Relaxed crystal structures

YCoMnO5 (P4/mmm), relaxed in r2SCAN+U:
{"group": "P4/mmm", "cell": {"a": 5.232, "c": 7.603}, "sites": [["Y", "2e", 0, 0.5, 0.5], ["Co", "2g", 0, 0, 0.224], ["Mn", "2h", 0.5, 0.5, 0.238], ["O", "1a", 0, 0, 0], ["O", "1c", 0.5, 0.5, 0], ["O", "8r", 0.2542, 0.2542, 0.3146]]}

YCoMnO5 (Pbam), relaxed in r2SCAN+U:
{"group": "Pbam", "cell": {"a": 7.206, "b": 8.428, "c": 5.645}, "sites": [["Y", "4g", 0.1368, 0.1718, 0], ["Mn", "4f", 0, 0.5, 0.2565], ["Co", "4h", 0.4124, 0.3498, 0.5], ["O", "4e", 0, 0, 0.2743], ["O", "4g", 0.1636, 0.4454, 0], ["O", "4h", 0.1537, 0.4316, 0.5], ["O", "8i", 0.3955, 0.2079, 0.2443]]}

YCoMnO5 (C2/c), relaxed in r2SCAN+U:
{"group": "C2/c", "cell": {"a": 6.361, "b": 8.866, "c": 6.998, "beta": 112.65}, "sites": [["Y", "4e", 0, 0.1742, 0.25], ["Mn", "4b", 0.5, 0, 0.5], ["Co", "4e", 0, 0.1776, 0.75], ["O", "4e", 0.5, 0.075, 0.75], ["O", "8f", 0.1869, 0.0432, 0.9349], ["O", "8f", 0.3972, 0.1999, 0.4074]]}

YCoMnO5 (P-1), relaxed in r2SCAN+U:
{"group": "P-1", "cell": {"a": 4.881, "b": 7.605, "c": 6.261, "alpha": 54.99, "beta": 107.49, "gamma": 108.99}, "sites": [["Y", "2i", 0.0559, 0.8001, 0.4506], ["Mn", "2i", 0.5942, 0.201, -0.0051], ["Co", "2i", 0.2032, 0.3989, 0.0092], ["O", "2i", 0.4064, 0.9079, 0.2115], ["O", "2i", 0.9625, 0.1317, 0.2245], ["O", "2i", 0.5696, 0.3126, 0.1975], ["O", "2i", 0.1583, 0.5166, 0.197], ["O", "2i", 0.7477, 0.6929, 0.196]]}

YCoMnO5 (P-1), relaxed in r2SCAN+U:
{"group": "P-1", "cell": {"a": 5.063, "b": 7.672, "c": 6.27, "alpha": 55.03, "beta": 106.92, "gamma": 110.08}, "sites": [["Y", "2i", 0.0616, 0.8034, 0.4536], ["Mn", "2i", 0.5947, 0.1969, -0.0011], ["Co", "2i", 0.2022, 0.3879, 0.0076], ["O", "2i", 0.3881, 0.9092, 0.2015], ["O", "2i", 0.936, 0.1193, 0.233], ["O", "2i", 0.5665, 0.2947, 0.2095], ["O", "2i", 0.166, 0.5169, 0.2034], ["O", "2i", 0.7401, 0.6984, 0.1975]]}

YCoMnO5 (P21/c), relaxed in r2SCAN+U:
{"group": "P2_1/n", "cell": {"a": 9.108, "b": 7.67, "c": 4.756, "beta": 87.93}, "sites": [["Y", "4e", 0.1544, 0.5006, 0.732], ["Mn", "4e", 0.0803, 0.1617, 0.0998], ["Co", "4e", 0.9132, 0.1552, 0.6045], ["O", "4e", 0.0657, 0.005, 0.748], ["O", "4e", 0.2134, 0.0024, 0.2254], ["O", "4e", 0.0448, 0.3085, 0.405], ["O", "4e", 0.9516, 0.312, 0.9128], ["O", "4e", 0.246, 0.2579, 0.9185]]}

YCoMnO5 (C2/c), relaxed in r2SCAN+U:
{"group": "C2/c", "cell": {"a": 10.299, "b": 14.24, "c": 4.907, "beta": 98.47}, "sites": [["Y", "8f", 0.2286, 0.8617, 0.3178], ["Mn", "4e", 0, 0.0515, 0.25], ["Mn", "4e", 0, 0.2499, 0.25], ["Co", "4e", 0, 0.4516, 0.25], ["Co", "4e", 0, 0.6487, 0.25], ["O", "8f", 0.1054, 0.0343, 0.9745], ["O", "8f", 0.1105, 0.2603, 0.9679], ["O", "8f", 0.0974, 0.4492, 0.9486], ["O", "8f", 0.0986, 0.6492, 0.944], ["O", "8f", 0.1031, 0.8472, 0.9153]]}

YCoMnO5 (P-1), relaxed in r2SCAN+U:
{"group": "P-1", "cell": {"a": 5.773, "b": 12.466, "c": 6.116, "alpha": 104.31, "beta": 62.56, "gamma": 83.08}, "sites": [["Y", "2i", 0.7044, 0.2792, 0.4525], ["Y", "2i", 0.8131, 0.8625, 0.4448], ["Mn", "2i", 0.2455, 0, -0.0006], ["Mn", "2i", 0.1421, 0.4037, 0.0123], ["Co", "2i", 0.4533, 0.2018, -0.0074], ["Co", "2i", 0.6485, 0.4004, 0.0032], ["O", "2i", 0.1302, 0.1576, 0.2096], ["O", "2i", 0.581, 0.157, 0.2115], ["O", "2i", 0.3179, 0.3583, 0.1875], ["O", "2i", 0.8158, 0.374, 0.1946], ["O", "2i", 0.0162, 0.5636, 0.1902], ["O", "2i", 0.5182, 0.5616, 0.188], ["O", "2i", 0.6741, 0.7556, 0.2232], ["O", "2i", 0.2256, 0.7592, 0.2233], ["O", "2i", 0.4119, 0.9652, 0.1988], ["O", "2i", 0.9035, 0.9795, 0.2088]]}
